Relaxed point defects in ZnMoO4 (P-1)

Each is one defect in a periodic cell, named by the atoms that it adds and removes. Nearby atoms may have rearranged, and its site needn't be the most stable one. Unless it was free, the lattice is the bulk crystal's, which may come from another functional.

Co in place of one Zn atom (CoMo12O48Zn11, charge +3, atomic moments summing to 1.9 μB), loosely relaxed in r2SCAN:
72
Lattice="-5.1468 -8.2401 0.0002 -4.1529 1.6775 -9.1009 8.761 -8.0465 -0.0188" pbc="T T T"
O -0.037 -7.351 -8.505
O 0.183 -10.234 -8.352
O -7.003 -7.43 -8.367
O -0.011 -4.218 -8.388
O -1.77 -1.985 -8.423
Zn -4.86 -4.171 -8.286
O -6.937 -4.483 -8.249
Zn 2.038 -4.062 -8.249
O -1.05 -12.718 -7.823
O -2.88 -4.532 -7.777
Mo 0.43 -11.745 -7.563
Mo -1.408 -3.483 -7.639
O -5.015 -5.891 -6.953
O 1.87 -5.761 -6.993
Mo 0.381 -6.776 -6.936
O -5.078 -2.697 -6.87
O -3.196 -10.869 -6.794
Mo -6.546 -6.822 -6.83
O -3.038 -8.009 -6.507
O 3.923 -7.896 -6.497
Zn -3.084 -6.086 -6.496
Zn 3.799 -5.988 -6.507
O -1.058 -5.868 -6.19
O 0.748 -13.969 -6.085
O 0.724 -8.157 -5.957
O -1.056 -3.176 -5.883
O -6.218 -8.189 -5.834
O 0.688 -11.453 -5.737
Mo -3.01 -9.561 -5.656
Mo 3.945 -9.479 -5.711
O -1.469 -9.705 -4.851
O -3.258 -1.621 -4.919
Zn 0.551 -9.723 -4.703
O -3.292 -5.109 -4.696
O 3.923 -4.872 -4.732
Zn -1.267 -1.649 -4.646
Co 0.673 -12.947 -4.51
O 2.544 -13.001 -4.402
O -4.325 -9.599 -4.387
O 2.652 -9.524 -4.438
Zn -1.027 -4.854 -4.428
O 1.037 -4.842 -4.254
Mo -4.641 -5.139 -3.514
O 5.742 -6.173 -3.371
Mo 2.562 -5.002 -3.436
O -1.215 -6.516 -3.286
O 0.536 -11.663 -3.2
O -1.247 -3.332 -3.202
O 0.503 -8.828 -2.881
O -1.344 -0.552 -2.933
Zn 2.585 -8.559 -2.652
O -4.61 -6.697 -2.706
O 2.594 -6.597 -2.703
Zn -4.385 -8.639 -2.596
O 4.332 -11.943 -2.338
Mo 6.02 -7.602 -2.334
O 4.572 -8.614 -2.246
Mo -0.921 -7.873 -2.233
O 2.706 -3.778 -2.215
O -2.453 -8.828 -2.114
Mo 0.901 -11.143 -1.469
Mo -0.949 -2.991 -1.452
O 2.385 -10.109 -1.361
O 0.496 -1.911 -1.285
Zn -2.624 -10.502 -0.792
Zn 4.357 -10.507 -0.813
O -0.514 -10.408 -0.763
O 6.361 -10.358 -0.77
O 6.421 -7.074 -0.755
O -0.508 -7.262 -0.679
O -0.566 -4.48 -0.66
O 1.288 -12.553 -0.565

Co in place of one Zn atom (CoMo12O48Zn11, charge -1, atomic moments summing to 2 μB), loosely relaxed in r2SCAN:
72
Lattice="-5.1468 -8.2401 0.0002 -4.1529 1.6775 -9.1009 8.761 -8.0465 -0.0188" pbc="T T T"
O -1.747 -2.032 -8.556
O 0.022 -10.14 -8.467
O -6.909 -7.502 -8.454
O -0.009 -7.33 -8.461
O -6.981 -4.312 -8.427
O 0.024 -4.236 -8.424
Zn -4.909 -4.169 -8.286
Zn 2.041 -4.064 -8.316
O -1.097 -12.661 -7.823
O -2.909 -4.522 -7.833
Mo 0.385 -11.637 -7.672
Mo -1.405 -3.492 -7.695
O -5.091 -5.816 -6.961
O -3.205 -10.809 -6.873
Mo -6.561 -6.863 -6.89
Mo 0.394 -6.748 -6.889
O 1.878 -5.736 -6.949
O -5.054 -2.685 -6.832
O -3.071 -7.957 -6.509
O 3.871 -7.881 -6.516
Zn -3.14 -6.013 -6.518
Zn 3.824 -5.934 -6.481
O 0.742 -14.001 -6.256
O -1.046 -5.869 -6.208
O 0.736 -11.283 -5.953
O -1.091 -3.112 -5.959
O 0.731 -8.126 -5.886
O -6.223 -8.215 -5.843
Mo -3.005 -9.528 -5.702
Mo 3.923 -9.442 -5.692
O -1.452 -9.675 -4.92
O -3.29 -1.546 -4.887
Zn 0.559 -9.783 -4.655
O -3.213 -5.086 -4.709
O 3.765 -5 -4.691
Zn -1.255 -1.628 -4.682
Zn 0.708 -13.004 -4.46
O -4.268 -9.608 -4.41
O 2.656 -9.493 -4.398
Zn -1.084 -4.844 -4.444
O 2.732 -13.071 -4.219
O 0.921 -4.914 -4.207
Mo -4.477 -5.176 -3.418
Mo 2.473 -5.042 -3.401
O 0.558 -11.453 -3.228
O -1.312 -6.486 -3.245
O 5.716 -6.404 -3.235
O -1.26 -3.312 -3.203
O 0.502 -8.734 -2.892
O -1.286 -0.617 -2.897
Zn -4.345 -8.698 -2.604
Zn 2.572 -8.532 -2.592
O -4.411 -6.751 -2.616
O 2.535 -6.597 -2.541
O 4.489 -11.941 -2.266
O 2.668 -3.728 -2.277
O 4.538 -8.768 -2.18
Mo -0.951 -7.854 -2.229
Mo 6.039 -7.78 -2.23
O -2.4 -8.903 -2.144
Mo 0.896 -11.138 -1.481
Mo -0.941 -2.963 -1.465
O 2.352 -10.056 -1.292
O 0.534 -1.954 -1.28
Co -2.571 -10.536 -0.798
Zn 4.353 -10.435 -0.839
O 6.406 -10.254 -0.752
O 1.305 -12.641 -0.706
O -0.532 -10.492 -0.726
O -0.551 -7.275 -0.654
O 6.451 -7.203 -0.659
O -0.61 -4.457 -0.647

Co in place of one Zn atom (CoMo12O48Zn11, atomic moments summing to 3 μB), loosely relaxed in r2SCAN:
72
Lattice="-5.1468 -8.2401 0.0002 -4.1529 1.6775 -9.1009 8.761 -8.0465 -0.0188" pbc="T T T"
O 0.031 -10.145 -8.464
O -6.933 -7.46 -8.474
O -0.006 -7.339 -8.461
O -1.79 -2.009 -8.547
O -6.966 -4.317 -8.399
O -0.006 -4.206 -8.429
Zn -4.909 -4.16 -8.283
Zn 2.044 -4.072 -8.297
O -1.084 -12.673 -7.821
O -2.897 -4.523 -7.82
Mo 0.389 -11.638 -7.663
Mo -1.422 -3.476 -7.698
O 1.87 -5.731 -6.959
O -3.195 -10.825 -6.863
Mo -6.561 -6.855 -6.897
Mo 0.394 -6.753 -6.89
O -5.086 -5.833 -6.947
O -5.04 -2.682 -6.847
O -3.066 -7.972 -6.519
O 3.877 -7.882 -6.511
Zn -3.126 -6.032 -6.505
Zn 3.82 -5.943 -6.493
O 0.758 -14.017 -6.242
O -1.041 -5.861 -6.213
O -1.088 -3.097 -5.984
O 0.721 -11.295 -5.935
O -6.231 -8.215 -5.874
O 0.734 -8.121 -5.879
Mo -3.004 -9.536 -5.699
Mo 3.929 -9.446 -5.695
O -1.459 -9.672 -4.898
O -3.282 -1.551 -4.891
Zn 0.557 -9.766 -4.671
O -3.199 -5.096 -4.704
O 3.757 -5.001 -4.699
Zn -1.259 -1.624 -4.674
Zn 0.72 -12.995 -4.458
O -4.286 -9.603 -4.421
O 2.657 -9.504 -4.405
Zn -1.092 -4.871 -4.435
O 2.737 -13.056 -4.224
O 0.925 -4.932 -4.213
Mo -4.475 -5.16 -3.417
Mo 2.474 -5.055 -3.416
O 0.551 -11.462 -3.199
O -1.288 -6.495 -3.214
O 5.699 -6.395 -3.242
O -1.252 -3.32 -3.213
O 0.502 -8.745 -2.883
O -1.293 -0.61 -2.89
Zn -4.363 -8.666 -2.627
Zn 2.586 -8.55 -2.609
O -4.419 -6.728 -2.604
O 2.536 -6.609 -2.573
O 4.49 -11.922 -2.27
O 2.658 -3.747 -2.273
O 4.543 -8.776 -2.165
Mo -0.938 -7.865 -2.208
Mo 6.03 -7.766 -2.231
O -2.415 -8.896 -2.136
Mo 0.879 -11.125 -1.469
Mo -0.92 -2.982 -1.479
O 2.339 -10.071 -1.295
O 0.559 -1.957 -1.311
Co -2.583 -10.509 -0.832
Zn 4.372 -10.439 -0.834
O 1.26 -12.618 -0.68
O -0.554 -10.442 -0.72
O 6.44 -10.3 -0.739
O 6.435 -7.184 -0.661
O -0.572 -4.479 -0.681
O -0.534 -7.289 -0.637

Co in place of one Zn atom (CoMo12O48Zn11, charge +2, atomic moments summing to 1 μB), loosely relaxed in r2SCAN:
72
Lattice="-5.1468 -8.2401 0.0002 -4.1529 1.6775 -9.1009 8.761 -8.0465 -0.0188" pbc="T T T"
O -0.032 -7.348 -8.509
O -7.01 -7.418 -8.388
O -0.02 -4.234 -8.401
O -1.775 -1.99 -8.442
O 0.146 -10.223 -8.339
O -6.954 -4.442 -8.279
Zn -4.854 -4.181 -8.286
Zn 2.016 -4.074 -8.25
O -1.045 -12.712 -7.825
O -2.881 -4.541 -7.778
Mo 0.424 -11.735 -7.563
Mo -1.416 -3.488 -7.648
O 1.887 -5.764 -6.98
Mo 0.394 -6.784 -6.935
O -5.045 -5.898 -6.938
O -5.105 -2.72 -6.856
O -3.193 -10.882 -6.798
Mo -6.555 -6.835 -6.837
O -3.048 -8.024 -6.498
O 3.926 -7.909 -6.504
Zn -3.08 -6.089 -6.492
Zn 3.808 -6.002 -6.52
O -1.02 -5.921 -6.18
O 0.741 -13.964 -6.102
O 0.757 -8.178 -5.97
O -1.06 -3.182 -5.918
O -6.243 -8.205 -5.841
O 0.692 -11.457 -5.716
Mo -3.007 -9.573 -5.656
Mo 3.931 -9.49 -5.709
O -1.456 -9.718 -4.854
O -3.281 -1.65 -4.925
Zn 0.554 -9.71 -4.69
O -3.305 -5.102 -4.69
O 3.954 -4.885 -4.738
Zn -1.265 -1.659 -4.657
Co 0.683 -12.927 -4.521
O 2.523 -12.971 -4.406
O -4.31 -9.606 -4.392
O 2.652 -9.536 -4.418
Zn -1.019 -4.847 -4.449
O 1.062 -4.831 -4.253
Mo -4.646 -5.13 -3.515
O 5.742 -6.139 -3.362
Mo 2.579 -4.993 -3.436
O -1.203 -6.49 -3.258
O 0.533 -11.658 -3.176
O -1.242 -3.335 -3.194
O 0.51 -8.811 -2.879
O -1.369 -0.518 -2.932
O -4.636 -6.694 -2.729
O 2.608 -6.584 -2.698
Zn -4.398 -8.652 -2.618
Zn 2.589 -8.553 -2.641
O 4.332 -11.947 -2.328
O 4.571 -8.589 -2.257
Mo 6.022 -7.583 -2.327
Mo -0.926 -7.862 -2.229
O 2.714 -3.76 -2.228
O -2.452 -8.812 -2.12
Mo 0.894 -11.131 -1.459
Mo -0.95 -3 -1.455
O 2.388 -10.103 -1.356
O 0.489 -1.91 -1.292
Zn -2.631 -10.494 -0.783
Zn 4.352 -10.498 -0.798
O -0.523 -10.4 -0.754
O 6.351 -10.381 -0.772
O -0.52 -7.272 -0.666
O 6.424 -7.06 -0.742
O -0.564 -4.481 -0.651
O 1.281 -12.541 -0.556

Co in place of one Zn atom (CoMo12O48Zn11, charge +1), loosely relaxed in r2SCAN:
72
Lattice="-5.1468 -8.2401 0.0002 -4.1529 1.6775 -9.1009 8.761 -8.0465 -0.0188" pbc="T T T"
O -0.025 -7.353 -8.51
O -7.016 -7.416 -8.404
O -0.019 -4.216 -8.407
O -1.788 -1.986 -8.438
O 0.155 -10.214 -8.332
O -6.957 -4.458 -8.262
Zn -4.873 -4.193 -8.287
Zn 2.029 -4.081 -8.26
O -1.051 -12.704 -7.794
O -2.883 -4.541 -7.786
Mo -1.421 -3.485 -7.651
Mo 0.424 -11.725 -7.543
O 1.881 -5.771 -6.977
Mo 0.394 -6.791 -6.931
O -5.049 -5.894 -6.943
O -5.107 -2.708 -6.875
O -3.199 -10.883 -6.798
Mo -6.566 -6.835 -6.848
O -3.049 -8.022 -6.503
O 3.896 -7.901 -6.518
Zn -3.096 -6.082 -6.48
Zn 3.809 -5.979 -6.465
O -1.024 -5.92 -6.193
O 0.747 -14.007 -6.088
O 0.745 -8.183 -5.96
O -6.229 -8.218 -5.873
O -1.068 -3.177 -5.921
O 0.701 -11.452 -5.732
Mo -3.009 -9.572 -5.659
Mo 3.923 -9.481 -5.724
O -1.461 -9.71 -4.856
O -3.281 -1.63 -4.949
Zn 0.556 -9.743 -4.69
O -3.278 -5.088 -4.702
O 3.914 -4.886 -4.71
Zn -1.267 -1.641 -4.666
Co 0.689 -12.949 -4.511
Zn -1.038 -4.845 -4.453
O 2.578 -12.955 -4.353
O -4.307 -9.608 -4.393
O 2.655 -9.527 -4.427
O 1.034 -4.839 -4.274
Mo -4.619 -5.117 -3.503
O 5.764 -6.189 -3.367
Mo 2.553 -4.998 -3.446
O -1.208 -6.488 -3.262
O -1.245 -3.328 -3.194
O 0.555 -11.665 -3.148
O 0.504 -8.803 -2.901
O -1.355 -0.538 -2.933
O -4.592 -6.689 -2.714
O 2.567 -6.591 -2.696
Zn -4.404 -8.635 -2.617
Zn 2.595 -8.551 -2.644
O 4.366 -11.93 -2.308
O 4.568 -8.596 -2.254
Mo 6.03 -7.596 -2.323
Mo -0.925 -7.864 -2.24
O 2.678 -3.763 -2.23
O -2.45 -8.813 -2.138
Mo 0.897 -11.135 -1.46
Mo -0.945 -2.996 -1.457
O 2.384 -10.086 -1.356
O 0.495 -1.908 -1.292
Zn -2.615 -10.499 -0.797
Zn 4.349 -10.507 -0.804
O -0.535 -10.401 -0.766
O 6.364 -10.377 -0.758
O -0.518 -7.277 -0.673
O 6.432 -7.057 -0.736
O -0.562 -4.484 -0.659
O 1.293 -12.536 -0.539

Co in place of one Zn atom (CoMo12O48Zn11, charge +2, atomic moments summing to 1 μB), loosely relaxed in HSE06:
72
Lattice="-5.1468 -8.2401 0.0002 -4.1529 1.6775 -9.1009 8.761 -8.0465 -0.0188" pbc="T T T"
O -6.927 -7.545 -8.682
O -1.886 -1.861 -8.747
O -0.09 -4.067 -8.483
O 0.085 -10.199 -8.431
O -0.014 -7.358 -8.423
O -6.968 -4.376 -8.366
Zn 2.038 -4.059 -8.261
Zn -4.933 -4.124 -8.248
O -1.07 -12.688 -7.799
O -2.878 -4.455 -7.845
Mo -1.484 -3.331 -7.817
Mo 0.4 -11.681 -7.643
Mo -6.559 -6.912 -7.051
O -5.1 -5.92 -7.009
O 1.824 -5.713 -6.957
Mo 0.385 -6.766 -6.873
O -3.178 -10.793 -6.841
O -5.008 -2.658 -6.804
O -3.037 -7.969 -6.518
O 3.852 -7.889 -6.473
Zn -3.094 -6.008 -6.504
Zn 3.788 -5.951 -6.48
O 0.817 -14.114 -6.317
O -1.01 -5.853 -6.175
O -1.135 -2.966 -6.157
O -6.24 -8.248 -6.064
O 0.71 -11.37 -5.911
O 0.742 -8.104 -5.864
Mo -2.996 -9.51 -5.698
Mo 3.937 -9.429 -5.661
O -1.477 -9.653 -4.872
O -3.278 -1.49 -4.873
Zn 0.57 -9.77 -4.711
O -3.184 -5.103 -4.675
Zn -1.259 -1.615 -4.671
O 3.731 -4.999 -4.629
Zn 0.779 -13.027 -4.479
O -4.308 -9.552 -4.456
O 2.664 -9.487 -4.384
Zn -1.102 -4.962 -4.372
O 2.774 -13.095 -4.193
O 0.981 -4.897 -4.078
Mo -4.455 -5.166 -3.394
O 5.717 -6.458 -3.286
Mo 2.514 -4.975 -3.328
O -1.311 -6.636 -3.177
O -1.194 -3.353 -3.21
O 0.565 -11.486 -3.135
O 0.512 -8.741 -2.844
O -1.29 -0.65 -2.828
Zn -4.399 -8.648 -2.647
Zn 2.616 -8.53 -2.585
O -4.353 -6.714 -2.579
O 2.572 -6.51 -2.521
O 4.48 -11.929 -2.265
Mo -0.936 -7.96 -2.169
Mo 6.027 -7.771 -2.228
O 2.717 -3.575 -2.201
O -2.434 -9.091 -2.099
O 4.549 -8.771 -2.106
Mo -0.863 -3.015 -1.492
Mo 0.797 -11.093 -1.442
O 2.244 -10.078 -1.256
O 0.678 -2.015 -1.296
Co -2.6 -10.483 -0.918
Zn 4.37 -10.465 -0.807
O 6.517 -10.375 -0.754
O -0.721 -10.403 -0.731
O -0.541 -7.319 -0.658
O 6.395 -7.124 -0.698
O -0.548 -4.501 -0.722
O 1.154 -12.544 -0.639

Co in place of one Zn atom (CoMo12O48Zn11, charge +1), loosely relaxed in HSE06:
72
Lattice="-5.1468 -8.2401 0.0002 -4.1529 1.6775 -9.1009 8.761 -8.0465 -0.0188" pbc="T T T"
O -1.846 -1.917 -8.675
O -6.906 -7.518 -8.616
O -0.068 -4.102 -8.458
O 0.058 -10.175 -8.43
O -0.002 -7.351 -8.436
O -6.981 -4.331 -8.383
Zn -4.926 -4.143 -8.259
Zn 2.033 -4.059 -8.278
O -1.079 -12.673 -7.801
O -2.883 -4.473 -7.841
Mo -1.469 -3.365 -7.779
Mo 0.389 -11.659 -7.647
Mo -6.561 -6.908 -7.019
O -5.103 -5.894 -7
O 1.831 -5.724 -6.952
O -3.201 -10.79 -6.86
Mo 0.391 -6.773 -6.879
O -5.028 -2.659 -6.804
O -3.049 -7.968 -6.515
O 3.849 -7.888 -6.471
Zn -3.111 -6.008 -6.506
Zn 3.799 -5.942 -6.47
O 0.797 -14.092 -6.308
O -1.017 -5.877 -6.186
O -1.131 -3.032 -6.087
O -6.236 -8.242 -6.013
O 0.718 -11.35 -5.922
O 0.746 -8.121 -5.88
Mo -3.001 -9.517 -5.708
Mo 3.931 -9.433 -5.664
O -1.473 -9.669 -4.911
O -3.286 -1.503 -4.877
Zn 0.564 -9.774 -4.685
O -3.193 -5.083 -4.687
Zn -1.255 -1.61 -4.68
O 3.747 -5 -4.64
Zn 0.758 -13.023 -4.476
O -4.292 -9.566 -4.451
O 2.666 -9.485 -4.382
Zn -1.087 -4.895 -4.418
O 2.767 -13.089 -4.194
O 0.966 -4.904 -4.114
Mo -4.458 -5.165 -3.403
O 5.719 -6.454 -3.27
Mo 2.502 -4.983 -3.344
O 0.571 -11.475 -3.154
O -1.328 -6.598 -3.211
O -1.193 -3.33 -3.193
O 0.494 -8.738 -2.858
O -1.281 -0.629 -2.846
Zn -4.361 -8.67 -2.632
Zn 2.591 -8.521 -2.574
O -4.36 -6.721 -2.608
O 2.563 -6.529 -2.534
O 4.483 -11.938 -2.263
Mo -0.958 -7.923 -2.196
Mo 6.032 -7.778 -2.228
O 2.691 -3.632 -2.235
O -2.405 -9.045 -2.114
O 4.551 -8.775 -2.128
Mo -0.859 -2.998 -1.475
Mo 0.813 -11.109 -1.448
O 2.251 -10.064 -1.254
O 0.666 -2.007 -1.269
Co -2.587 -10.491 -0.886
Zn 4.365 -10.458 -0.821
O 6.508 -10.345 -0.753
O 1.205 -12.571 -0.669
O -0.685 -10.479 -0.723
O -0.559 -7.3 -0.671
O 6.403 -7.151 -0.69
O -0.558 -4.484 -0.698

Co in place of one Zn atom (CoMo12O48Zn11, atomic moments summing to 3 μB), loosely relaxed in HSE06:
72
Lattice="-5.1468 -8.2401 0.0002 -4.1529 1.6775 -9.1009 8.761 -8.0465 -0.0188" pbc="T T T"
O 0.035 -10.166 -8.459
O -1.803 -2.031 -8.526
O -6.922 -7.465 -8.449
O -0.006 -7.346 -8.443
O -6.984 -4.307 -8.387
O -0.029 -4.198 -8.412
Zn -4.913 -4.154 -8.281
Zn 2.039 -4.066 -8.296
O -1.077 -12.67 -7.823
O -2.89 -4.525 -7.819
Mo 0.381 -11.641 -7.662
Mo -1.434 -3.478 -7.691
O 1.856 -5.748 -6.965
Mo -6.56 -6.862 -6.894
Mo 0.391 -6.76 -6.893
O -5.1 -5.846 -6.949
O -3.202 -10.815 -6.85
O -5.042 -2.671 -6.834
O -3.072 -7.991 -6.515
O 3.873 -7.898 -6.509
Zn -3.129 -6.041 -6.501
Zn 3.819 -5.949 -6.499
O 0.771 -14.027 -6.248
O -1.032 -5.874 -6.217
O -1.104 -3.108 -5.994
O 0.707 -11.3 -5.949
O -6.236 -8.204 -5.879
O 0.725 -8.109 -5.888
Mo -3.01 -9.537 -5.702
Mo 3.928 -9.446 -5.7
O -1.478 -9.669 -4.916
O -3.299 -1.547 -4.907
Zn 0.551 -9.765 -4.673
O -3.204 -5.108 -4.687
O 3.753 -5.016 -4.69
Zn -1.264 -1.624 -4.675
Zn 0.726 -12.996 -4.455
O -4.281 -9.593 -4.434
O 2.663 -9.492 -4.422
Zn -1.086 -4.869 -4.432
O 2.756 -13.062 -4.21
O 0.944 -4.938 -4.206
Mo -4.472 -5.163 -3.414
Mo 2.477 -5.058 -3.421
O 0.571 -11.456 -3.184
O -1.274 -6.505 -3.207
O 5.708 -6.407 -3.234
O -1.24 -3.314 -3.196
O 0.494 -8.729 -2.882
O -1.306 -0.597 -2.886
Zn -4.362 -8.664 -2.626
Zn 2.591 -8.546 -2.611
O -4.413 -6.714 -2.608
O 2.544 -6.595 -2.587
O 4.492 -11.936 -2.282
O 2.669 -3.761 -2.302
O 4.558 -8.761 -2.161
Mo -0.934 -7.858 -2.209
Mo 6.031 -7.759 -2.229
O -2.399 -8.878 -2.143
Mo 0.888 -11.119 -1.467
Mo -0.917 -2.977 -1.476
O 2.335 -10.071 -1.296
O 0.539 -1.953 -1.3
Co -2.574 -10.523 -0.841
Zn 4.372 -10.446 -0.836
O 1.255 -12.595 -0.682
O -0.518 -10.436 -0.719
O 6.451 -10.309 -0.749
O -0.536 -7.276 -0.659
O 6.429 -7.176 -0.679
O -0.582 -4.455 -0.682

Co in place of one Zn atom (CoMo12O48Zn11, charge -1, atomic moments summing to 2 μB), loosely relaxed in HSE06:
72
Lattice="-5.1468 -8.2401 0.0002 -4.1529 1.6775 -9.1009 8.761 -8.0465 -0.0188" pbc="T T T"
O 0.023 -10.162 -8.465
O -1.734 -2.077 -8.516
O -6.919 -7.483 -8.406
O -0.008 -7.342 -8.443
O -6.996 -4.296 -8.41
O 0.008 -4.244 -8.406
Zn -4.905 -4.164 -8.284
Zn 2.036 -4.063 -8.316
O -1.09 -12.659 -7.826
O -2.899 -4.532 -7.828
Mo 0.377 -11.639 -7.67
Mo -1.407 -3.518 -7.678
O -5.101 -5.829 -6.959
O 1.865 -5.76 -6.958
O -3.212 -10.807 -6.859
Mo -6.562 -6.858 -6.872
Mo 0.392 -6.756 -6.892
O -5.056 -2.677 -6.819
O -3.081 -7.984 -6.514
O 3.868 -7.901 -6.521
Zn -3.14 -6.031 -6.515
Zn 3.824 -5.945 -6.493
O 0.749 -14.009 -6.257
O -1.036 -5.885 -6.217
O 0.717 -11.285 -5.966
O -1.101 -3.133 -5.959
O 0.72 -8.115 -5.896
O -6.232 -8.199 -5.84
Mo -3.013 -9.533 -5.706
Mo 3.919 -9.442 -5.696
O -1.472 -9.675 -4.941
O -3.306 -1.547 -4.907
Zn 0.551 -9.777 -4.654
O -3.218 -5.103 -4.696
O 3.765 -5.016 -4.693
Zn -1.259 -1.63 -4.685
Zn 0.712 -13.001 -4.457
O -4.264 -9.601 -4.424
O 2.662 -9.481 -4.416
Zn -1.077 -4.836 -4.448
O 2.749 -13.073 -4.209
O 0.939 -4.924 -4.21
Mo -4.475 -5.177 -3.419
Mo 2.479 -5.059 -3.421
O 0.575 -11.445 -3.214
O -1.286 -6.479 -3.233
O 5.72 -6.409 -3.227
O -1.248 -3.304 -3.186
O 0.491 -8.717 -2.894
O -1.304 -0.597 -2.9
Zn -4.345 -8.688 -2.605
Zn 2.572 -8.527 -2.598
O -4.415 -6.729 -2.616
O 2.543 -6.588 -2.554
O 4.486 -11.951 -2.282
O 2.674 -3.769 -2.312
O -2.387 -8.846 -2.16
O 4.552 -8.754 -2.178
Mo -0.942 -7.834 -2.23
Mo 6.037 -7.771 -2.233
Mo 0.916 -11.133 -1.483
Mo -0.945 -2.957 -1.461
O 2.353 -10.056 -1.299
O 0.486 -1.931 -1.278
Co -2.571 -10.544 -0.789
Zn 4.356 -10.44 -0.844
O 6.413 -10.268 -0.754
O 1.299 -12.619 -0.704
O -0.467 -10.477 -0.722
O -0.547 -7.26 -0.67
O 6.446 -7.196 -0.68
O -0.613 -4.43 -0.644

V in place of one Zn atom (Mo12O48VZn11, charge +3), loosely relaxed in r2SCAN:
72
Lattice="-5.1468 -8.2401 0.0002 -4.1529 1.6775 -9.1009 8.761 -8.0465 -0.0188" pbc="T T T"
O -1.89 -1.883 -8.681
O -6.924 -7.555 -8.626
O -0.071 -4.094 -8.474
O 0.121 -10.2 -8.442
O -0.012 -7.374 -8.449
O -6.951 -4.459 -8.321
Zn -4.948 -4.13 -8.289
Zn 2.057 -4.067 -8.247
O -1.077 -12.695 -7.781
O -2.894 -4.504 -7.845
Mo -1.478 -3.424 -7.739
Mo 0.412 -11.692 -7.626
Mo -6.558 -6.864 -6.974
O -5.074 -5.895 -6.957
O 1.831 -5.713 -6.957
O -3.196 -10.827 -6.85
Mo 0.369 -6.755 -6.886
O -4.993 -2.68 -6.855
O -3.016 -7.979 -6.508
O 3.866 -7.886 -6.51
Zn -3.111 -6.039 -6.466
Zn 3.777 -5.965 -6.493
O 0.789 -14.095 -6.252
O -1.04 -5.783 -6.245
O -1.121 -3.02 -6.076
O -6.234 -8.234 -6.004
O 0.717 -11.365 -5.879
O 0.695 -8.083 -5.821
Mo -2.994 -9.541 -5.687
Mo 3.946 -9.444 -5.691
O -3.259 -1.508 -4.882
O -1.47 -9.704 -4.838
Zn 0.565 -9.751 -4.724
O -3.173 -5.069 -4.695
O 3.717 -5.001 -4.671
Zn -1.266 -1.601 -4.646
Zn 0.786 -13.016 -4.482
O -4.326 -9.581 -4.439
O 2.65 -9.504 -4.412
Zn -1.115 -4.906 -4.425
O 2.767 -13.072 -4.207
O 0.944 -4.86 -4.149
Mo -4.447 -5.125 -3.395
Mo 2.482 -5.01 -3.385
O -1.237 -6.583 -3.284
O 5.709 -6.42 -3.294
O -1.241 -3.326 -3.227
O 0.584 -11.527 -3.134
O 0.503 -8.833 -2.807
O -1.26 -0.642 -2.803
Zn -4.378 -8.595 -2.697
Zn 2.63 -8.555 -2.639
O -4.334 -6.682 -2.562
O 2.511 -6.57 -2.591
O 4.492 -11.868 -2.263
Mo -0.938 -7.909 -2.224
Mo 6.032 -7.746 -2.224
O 2.668 -3.617 -2.182
O -2.443 -8.998 -2.121
O 4.551 -8.76 -2.124
Mo 0.851 -11.085 -1.458
Mo -0.894 -2.988 -1.505
O 2.31 -10.082 -1.285
O 0.709 -2.018 -1.309
V -2.599 -10.531 -0.842
Zn 4.403 -10.456 -0.802
O -0.78 -10.453 -0.748
O 6.495 -10.346 -0.723
O -0.587 -7.29 -0.665
O 6.383 -7.095 -0.669
O -0.554 -4.492 -0.739
O 1.198 -12.525 -0.609

V in place of one Zn atom (Mo12O48VZn11, charge +1, atomic moments summing to 1.9 μB), loosely relaxed in r2SCAN:
72
Lattice="-5.1468 -8.2401 0.0002 -4.1529 1.6775 -9.1009 8.761 -8.0465 -0.0188" pbc="T T T"
O -1.839 -1.972 -8.577
O 0.052 -10.156 -8.457
O -6.912 -7.499 -8.505
O -0.005 -7.344 -8.465
O -6.959 -4.349 -8.382
O -0.028 -4.154 -8.446
Zn -4.916 -4.15 -8.274
Zn 2.048 -4.071 -8.285
O -1.082 -12.678 -7.812
O -2.893 -4.519 -7.825
Mo 0.396 -11.65 -7.656
Mo -1.441 -3.455 -7.708
O -5.08 -5.844 -6.955
O 1.855 -5.721 -6.958
O -3.2 -10.821 -6.868
Mo -6.549 -6.858 -6.907
Mo 0.389 -6.759 -6.892
O -5.023 -2.68 -6.84
O -3.055 -7.974 -6.507
O 3.864 -7.88 -6.511
Zn -3.115 -6.034 -6.491
Zn 3.807 -5.946 -6.494
O 0.767 -14.046 -6.252
O -1.037 -5.843 -6.223
O -1.105 -3.082 -6.003
O 0.724 -11.32 -5.921
O -6.215 -8.202 -5.881
O 0.725 -8.119 -5.871
Mo -3.001 -9.541 -5.696
Mo 3.933 -9.439 -5.689
O -1.461 -9.688 -4.883
O -3.275 -1.522 -4.886
Zn 0.563 -9.764 -4.691
O -3.193 -5.079 -4.704
O 3.749 -4.998 -4.691
Zn -1.263 -1.616 -4.666
Zn 0.735 -13.008 -4.469
O -4.294 -9.607 -4.423
O 2.653 -9.501 -4.402
Zn -1.096 -4.862 -4.447
O 2.742 -13.082 -4.225
O 0.931 -4.9 -4.189
Mo -4.469 -5.153 -3.415
Mo 2.478 -5.037 -3.407
O 5.698 -6.41 -3.258
O 0.58 -11.481 -3.183
O -1.287 -6.519 -3.244
O -1.255 -3.323 -3.208
O 0.497 -8.759 -2.871
O -1.282 -0.624 -2.86
Zn -4.372 -8.65 -2.652
Zn 2.593 -8.546 -2.613
O -4.378 -6.718 -2.597
O 2.523 -6.594 -2.583
O 4.472 -11.906 -2.273
O 4.539 -8.778 -2.155
Mo -0.936 -7.869 -2.22
Mo 6.026 -7.767 -2.23
O 2.672 -3.712 -2.246
O -2.417 -8.938 -2.12
Mo 0.875 -11.13 -1.465
Mo -0.916 -2.984 -1.481
O 2.311 -10.061 -1.28
O 0.608 -1.979 -1.304
V -2.585 -10.509 -0.834
Zn 4.369 -10.444 -0.83
O 1.281 -12.605 -0.676
O -0.625 -10.485 -0.731
O 6.453 -10.307 -0.736
O -0.533 -7.279 -0.658
O 6.406 -7.164 -0.663
O -0.582 -4.482 -0.69
